Relaxed structures: Pm-3m KTaO3(110) on Pnma Sb2Se3(100)

2 cells of KTaO3(110) on 1 of Sb2Se3(100), with [001] along [010]; the film is strained by +3.3% and +0.2% in the plane and −1.3% along its normal. The learned potential PET-MAD placed the film on the substrate, for up to three pairs of terminations. DFT then relaxed up to 6 Å on each side of the interface, with the rest of the substrate held and the rest of the film rigid, and the same atoms of each slab alone.

The interface (14 K, 42 O, 16 Sb, 24 Se and 14 Ta atoms), relaxed in r2SCAN+rVV10:
110
Lattice="3.9915 0 0 0 11.6356 0 0 0 57.6" pbc="T T F"
Se 0.994 2.22 7.004
Se 2.988 5.281 7.821
Sb 2.986 0.526 7.876
Se 0.998 10.084 9
Sb 0.992 4.043 9.065
Sb 2.988 7.879 9.982
Se 2.992 1.492 10.254
Se 0.994 6.416 11.085
Sb 0.993 11.212 11.328
Se 2.994 9.385 12.153
Se 0.998 3.567 13.108
Sb 2.994 5.378 13.887
Se 2.994 0.633 14.099
Se 0.998 7.304 14.989
Sb 0.998 1.996 15.269
Sb 2.994 9.64 15.989
Se 2.994 4.331 16.269
Se 0.998 11.002 17.159
Sb 0.998 6.258 17.371
Se 2.994 8.068 18.15
Se 0.998 2.251 19.104
Sb 2.994 0.44 19.884
Se 2.994 5.184 20.096
Se 0.998 10.149 20.985
Sb 0.998 3.822 21.266
Sb 2.994 7.814 21.985
Se 2.994 1.487 22.265
Se 0.998 6.451 23.155
Sb 0.998 11.196 23.367
Se 2.994 9.385 24.146
Se 1.01 3.553 25.047
Sb 3.008 5.472 25.87
Se 3.006 0.61 26.181
Se 1.011 7.245 26.971
Sb 1.008 2.183 27.252
Sb 3.008 10.108 28.012
Se 3.007 4.268 28.179
Sb 1.007 6.286 29.413
Se 1.012 11.184 29.399
Se 3.006 8.008 30.165
O 3.013 1.207 31.063
K 1.016 3.099 31.221
O 3.011 4.984 31.263
O 1.015 6.499 32.544
K 1.011 9.298 32.516
Ta 3.009 6.162 32.644
O 1.018 0.514 32.834
Ta 3.009 0.698 32.79
O 3.02 2.213 33.902
O 3.008 7.901 33.918
O 3.011 10.62 33.858
O 3.015 4.995 34.082
Ta 2.999 9.244 35.299
O 1.019 3.49 35.423
Ta 2.934 3.485 35.435
K 1.004 6.417 35.376
O 1.012 9.29 35.383
K 1.002 0.519 35.454
O 3.008 2.025 36.742
O 3.005 7.803 36.742
O 3.005 10.796 36.737
O 3.009 4.919 36.784
O 1.008 0.558 38.152
Ta 3.003 0.558 38.152
K 1.008 3.467 38.152
O 1.008 6.375 38.152
Ta 3.003 6.375 38.152
K 1.008 9.284 38.152
O 3.003 2.012 39.542
O 3.003 4.921 39.542
O 3.003 7.83 39.542
O 3.003 10.739 39.542
K 1.008 0.558 40.932
O 1.008 3.467 40.932
Ta 3.003 3.467 40.932
K 1.008 6.375 40.932
O 1.008 9.284 40.932
Ta 3.003 9.284 40.932
O 3.003 2.012 42.321
O 3.003 4.921 42.321
O 3.003 7.83 42.321
O 3.003 10.739 42.321
O 1.008 0.558 43.711
Ta 3.003 0.558 43.711
K 1.008 3.467 43.711
O 1.008 6.375 43.711
Ta 3.003 6.375 43.711
K 1.008 9.284 43.711
O 3.003 2.012 45.1
O 3.003 4.921 45.1
O 3.003 7.83 45.1
O 3.003 10.739 45.1
K 1.008 0.547 46.447
K 1.008 6.365 46.447
Ta 3.003 3.408 46.497
O 1.007 3.483 46.47
Ta 3.003 9.225 46.497
O 1.007 9.301 46.47
O 3.003 5.023 47.79
O 3.003 10.841 47.79
O 3.004 2.273 48.036
O 3.004 8.09 48.036
Ta 3.001 0.451 49.152
O 1.008 0.792 49.218
Ta 3.001 6.269 49.152
O 1.008 6.61 49.218
K 1.007 3.551 49.727
K 1.007 9.368 49.727
O 3.003 5.209 50.585
O 3.003 11.027 50.585

The strained slab of Pm-3m KTaO3(110) alone (14 K, 42 O and 14 Ta atoms), relaxed in r2SCAN+rVV10:
70
Lattice="3.9915 0 0 0 11.6356 0 0 0 33.6" pbc="T T F"
K 1.019 3.455 6.979
O 3.014 1.571 7.149
O 3.015 5.337 7.154
K 1.017 9.28 8.597
O 1.019 0.399 8.704
Ta 3.019 0.756 8.739
Ta 3.018 6.166 8.736
O 1.02 6.527 8.697
O 3.012 7.934 9.894
O 3.012 10.625 9.893
O 3.023 2.08 10.035
O 3.023 4.849 10.038
Ta 3.008 9.279 11.319
K 1.007 0.511 11.427
K 1.007 6.414 11.425
O 1.014 9.28 11.408
O 1.022 3.463 11.472
Ta 2.934 3.462 11.483
O 3.013 2.013 12.8
O 3.013 4.911 12.801
O 3.007 7.78 12.758
O 3.007 10.78 12.758
O 1.011 0.553 14.181
Ta 3.006 0.553 14.181
K 1.011 3.462 14.181
O 1.011 6.371 14.181
Ta 3.006 6.371 14.181
K 1.011 9.28 14.181
O 3.006 2.007 15.571
O 3.006 4.916 15.571
O 3.006 7.825 15.571
O 3.006 10.734 15.571
K 1.011 0.553 16.961
O 1.011 3.462 16.961
Ta 3.006 3.462 16.961
K 1.011 6.371 16.961
O 1.011 9.28 16.961
Ta 3.006 9.28 16.961
O 3.006 2.007 18.35
O 3.006 4.916 18.35
O 3.006 7.825 18.35
O 3.006 10.734 18.35
O 1.011 0.553 19.74
Ta 3.006 0.553 19.74
K 1.011 3.462 19.74
O 1.011 6.371 19.74
Ta 3.006 6.371 19.74
K 1.011 9.28 19.74
O 3.006 2.007 21.13
O 3.006 4.916 21.13
O 3.006 7.825 21.13
O 3.006 10.734 21.13
K 1.011 0.543 22.476
Ta 3.006 3.403 22.526
O 1.01 3.478 22.499
K 1.011 6.36 22.476
Ta 3.006 9.221 22.526
O 1.01 9.296 22.499
O 3.006 5.019 23.819
O 3.006 10.836 23.819
O 3.007 2.268 24.065
O 3.007 8.086 24.065
Ta 3.004 0.447 25.181
O 1.011 0.788 25.247
Ta 3.004 6.264 25.181
O 1.011 6.606 25.247
K 1.01 3.546 25.756
K 1.01 9.364 25.756
O 3.006 5.204 26.614
O 3.006 11.022 26.614
